Relaxed surfaces of Bi2Sn2S5 (P-3m1)

Miller indices refer to the conventional cell with roughly a = 4.1 Å, c = 17.0 Å. A slab's termination, or an adsorbate's site, needn't be the most stable one. Unless it was free, the lattice is the bulk crystal's, which may come from another functional.

A (0001) slab (2 Bi, 5 S and 2 Sn atoms), relaxed in RPBE:
9
Lattice="4.0027 0 0 -2.0013 3.4664 0 0 0 27.7558" pbc="T T F"
S 2.001 1.155 6.91
Bi 0 0 8.38
S 0 2.311 10.339
Sn 2.001 1.155 12.086
S 0 0 13.878
Sn 0 2.311 15.67
S 2.001 1.155 17.417
Bi 0 0 19.376
S 0 2.311 20.845

A (0001) slab with H added as an adsorbate (6 Bi, 1 H, 15 S and 6 Sn atoms), relaxed in RPBE with the first 18 atoms held:
28
Lattice="0 6.9328 0 -6.004 3.4664 0 0 0 27.7558" pbc="T T F"
S -2.001 1.155 5.66
S -4.003 4.622 5.66
S 0 4.622 5.66
Bi 0 0 7.13
Bi -2.001 3.466 7.13
Bi -4.003 6.933 7.13
S -4.003 2.311 9.089
S 0 2.311 9.089
S -2.001 5.777 9.089
Sn -2.001 1.155 10.836
Sn -4.003 4.622 10.836
Sn 0 4.622 10.836
S 0 0 12.628
S -2.001 3.466 12.628
S -4.003 6.933 12.628
Sn -4.003 2.311 14.42
Sn 0 2.311 14.42
Sn -2.001 5.777 14.42
S -3.925 4.579 16.141
S -6.003 8.175 16.142
S -2.042 8.064 16.218
Bi -4.113 6.879 17.972
Bi -0.069 0.054 18.222
Bi -1.999 3.379 18.218
S -2.144 5.739 19.522
S -4.11 9.145 19.532
S -0.515 2.021 20.258
H -1.526 1.444 20.968

A (0001) slab (6 Bi, 15 S and 6 Sn atoms), relaxed in RPBE with the first 18 atoms held:
27
Lattice="0 6.9328 0 -6.004 3.4664 0 0 0 27.7558" pbc="T T F"
S -2.001 1.155 5.66
S -4.003 4.622 5.66
S 0 4.622 5.66
Bi 0 0 7.13
Bi -2.001 3.466 7.13
Bi -4.003 6.933 7.13
S -4.003 2.311 9.089
S 0 2.311 9.089
S -2.001 5.777 9.089
Sn -2.001 1.155 10.836
Sn -4.003 4.622 10.836
Sn 0 4.622 10.836
S 0 0 12.628
S -2.001 3.466 12.628
S -4.003 6.933 12.628
Sn -4.003 2.311 14.42
Sn 0 2.311 14.42
Sn -2.001 5.777 14.42
S -2.002 1.156 16.177
S -4.003 4.622 16.182
S -0.001 4.623 16.177
Bi 0.001 0.002 18.131
Bi -2.004 3.468 18.13
Bi -4.004 6.932 18.131
S -4.002 2.312 19.603
S -6.003 5.777 19.603
S -2.002 5.776 19.603

A (0001) slab with N added as an adsorbate (6 Bi, 1 N, 15 S and 6 Sn atoms), relaxed in RPBE with the first 18 atoms held:
28
Lattice="0 6.9328 0 -6.004 3.4664 0 0 0 27.7558" pbc="T T F"
S -2.001 1.155 5.66
S -4.003 4.622 5.66
S 0 4.622 5.66
Bi 0 0 7.13
Bi -2.001 3.466 7.13
Bi -4.003 6.933 7.13
S -4.003 2.311 9.089
S 0 2.311 9.089
S -2.001 5.777 9.089
Sn -2.001 1.155 10.836
Sn -4.003 4.622 10.836
Sn 0 4.622 10.836
S 0 0 12.628
S -2.001 3.466 12.628
S -4.003 6.933 12.628
Sn -4.003 2.311 14.42
Sn 0 2.311 14.42
Sn -2.001 5.777 14.42
S -4 4.635 16.031
S -6.003 8.105 16.027
S -2.005 1.166 16.16
Bi -3.946 6.941 18.004
Bi -0.063 6.946 18.003
Bi -2.01 3.51 18.826
N -2.003 6.15 18.992
S -5.801 5.615 19.637
S -4.216 9.077 19.638
S -2.005 5.399 20.545

A (0001) slab with N added as an adsorbate (6 Bi, 1 N, 15 S and 6 Sn atoms, net moment 1 μB), relaxed in RPBE with the first 18 atoms held:
28
Lattice="0 6.9328 0 -6.004 3.4664 0 0 0 27.7558" pbc="T T F"
S -2.001 1.155 5.66
S -4.003 4.622 5.66
S 0 4.622 5.66
Bi 0 0 7.13
Bi -2.001 3.466 7.13
Bi -4.003 6.933 7.13
S -4.003 2.311 9.089
S 0 2.311 9.089
S -2.001 5.777 9.089
Sn -2.001 1.155 10.836
Sn -4.003 4.622 10.836
Sn 0 4.622 10.836
S 0 0 12.628
S -2.001 3.466 12.628
S -4.003 6.933 12.628
Sn -4.003 2.311 14.42
Sn 0 2.311 14.42
Sn -2.001 5.777 14.42
S -3.976 4.621 16.145
S -2.034 8.085 16.146
S 0 4.638 16.218
Bi -1.974 3.543 18.014
Bi -4.031 7.008 18.011
Bi -0.001 0.016 18.538
S -2.085 5.707 19.6
S -3.92 9.17 19.597
S 0 2.871 20.115
N -6.001 4.759 20.402

A (0001) slab (2 Bi, 5 S and 2 Sn atoms), relaxed in RPBE:
9
Lattice="4.0473 0 0 -2.0237 3.5051 0 0 0 27.8264" pbc="T T F"
S 2.024 1.168 7.018
Bi 0 0 8.463
S 0 2.337 10.405
Sn 2.024 1.168 12.137
S 0 0 13.913
Sn 0 2.337 15.69
S 2.024 1.168 17.421
Bi 0 0 19.363
S 0 2.337 20.808

A (0001) slab with H added as an adsorbate (6 Bi, 1 H, 15 S and 6 Sn atoms, net moment 1 μB), relaxed in RPBE with the first 18 atoms held:
28
Lattice="0 7.0102 0 -6.071 3.5051 0 0 0 27.8264" pbc="T T F"
S -2.024 1.168 5.768
S -4.047 4.673 5.768
S 0 4.673 5.768
Bi 0 0 7.213
Bi -2.024 3.505 7.213
Bi -4.047 7.01 7.213
S -4.047 2.337 9.155
S 0 2.337 9.155
S -2.024 5.842 9.155
Sn -2.024 1.168 10.887
Sn -4.047 4.673 10.887
Sn 0 4.673 10.887
S 0 0 12.663
S -2.024 3.505 12.663
S -4.047 7.01 12.663
Sn -4.047 2.337 14.44
Sn 0 2.337 14.44
Sn -2.024 5.842 14.44
S -4.05 4.674 16.133
S -0.001 4.707 16.234
S -2.052 8.164 16.231
Bi -1.98 3.478 18.025
Bi -5.984 3.459 18.167
Bi -3.966 6.955 18.171
S -1.928 5.81 19.551
S -3.973 9.279 19.551
S -5.584 5.563 20.086
H -4.566 4.979 20.779

A (0001) slab with H added as an adsorbate (6 Bi, 1 H, 15 S and 6 Sn atoms), relaxed in RPBE with the first 18 atoms held:
28
Lattice="0 7.0102 0 -6.071 3.5051 0 0 0 27.8264" pbc="T T F"
S -2.024 1.168 5.768
S -4.047 4.673 5.768
S 0 4.673 5.768
Bi 0 0 7.213
Bi -2.024 3.505 7.213
Bi -4.047 7.01 7.213
S -4.047 2.337 9.155
S 0 2.337 9.155
S -2.024 5.842 9.155
Sn -2.024 1.168 10.887
Sn -4.047 4.673 10.887
Sn 0 4.673 10.887
S 0 0 12.663
S -2.024 3.505 12.663
S -4.047 7.01 12.663
Sn -4.047 2.337 14.44
Sn 0 2.337 14.44
Sn -2.024 5.842 14.44
S -3.968 4.633 16.155
S -2.067 8.155 16.222
S -6.067 8.265 16.15
Bi -4.137 6.962 17.973
Bi -2.046 3.425 18.191
Bi -0.085 7.04 18.198
S -2.161 5.801 19.499
S -4.153 9.253 19.497
S -0.546 2.021 20.197
H -1.572 1.424 20.865

A (0001) slab with H added as an adsorbate (6 Bi, 1 H, 15 S and 6 Sn atoms), relaxed in RPBE with the first 18 atoms held:
28
Lattice="0 7.0102 0 -6.071 3.5051 0 0 0 27.8264" pbc="T T F"
S -2.024 1.168 5.768
S -4.047 4.673 5.768
S 0 4.673 5.768
Bi 0 0 7.213
Bi -2.024 3.505 7.213
Bi -4.047 7.01 7.213
S -4.047 2.337 9.155
S 0 2.337 9.155
S -2.024 5.842 9.155
Sn -2.024 1.168 10.887
Sn -4.047 4.673 10.887
Sn 0 4.673 10.887
S 0 0 12.663
S -2.024 3.505 12.663
S -4.047 7.01 12.663
Sn -4.047 2.337 14.44
Sn 0 2.337 14.44
Sn -2.024 5.842 14.44
S -2.053 1.189 16.028
S -4.02 4.69 16.029
S -6.067 8.143 16.028
Bi -2.021 3.507 17.992
Bi -4.044 7.012 17.992
Bi -6.069 3.507 19.378
S -3.661 2.116 19.633
S -2.405 5.622 19.636
S -6.069 6.287 19.633
H -6.06 3.512 21.194

A (0001) slab (6 Bi, 15 S and 6 Sn atoms), relaxed in RPBE with the first 18 atoms held:
27
Lattice="0 7.0102 0 -6.071 3.5051 0 0 0 27.8264" pbc="T T F"
S -2.024 1.168 5.768
S -4.047 4.673 5.768
S 0 4.673 5.768
Bi 0 0 7.213
Bi -2.024 3.505 7.213
Bi -4.047 7.01 7.213
S -4.047 2.337 9.155
S 0 2.337 9.155
S -2.024 5.842 9.155
Sn -2.024 1.168 10.887
Sn -4.047 4.673 10.887
Sn 0 4.673 10.887
S 0 0 12.663
S -2.024 3.505 12.663
S -4.047 7.01 12.663
Sn -4.047 2.337 14.44
Sn 0 2.337 14.44
Sn -2.024 5.842 14.44
S -2.023 1.169 16.18
S -4.045 4.672 16.188
S -0.001 4.673 16.18
Bi -0.003 0.004 18.12
Bi -2.03 3.508 18.113
Bi -4.053 7.01 18.121
S -4.048 2.337 19.566
S -0.002 2.338 19.567
S -2.025 5.842 19.566
